Relaxed crystal structures

UReC2 (Pnma), relaxed in r2SCAN:
{"group": "Pnma", "cell": {"a": 5.629, "b": 3.189, "c": 10.992}, "sites": [["U", "4c", 0.0812, 0.25, 0.1411], ["Re", "4c", 0.4244, 0.25, 0.8957], ["C", "4c", 0.164, 0.25, 0.7571], ["C", "4c", 0.7411, 0.25, 0.0078]]}

UC2Te (C2/m), relaxed in r2SCAN:
{"group": "C2/m", "cell": {"a": 7.433, "b": 4.222, "c": 22.132, "beta": 91.26}, "sites": [["U", "4i", 0.6362, 0, 0.0567], ["U", "4i", 0.9749, 0, 0.2459], ["Te", "4i", 0.3006, 0, 0.1538], ["Te", "4i", 0.6506, 0, 0.3274], ["C", "4i", 0.9151, 0, 0.0118], ["C", "4h", 0, 0.3329, 0.5], ["C", "8j", 0.3333, 0.3329, 0.5]]}
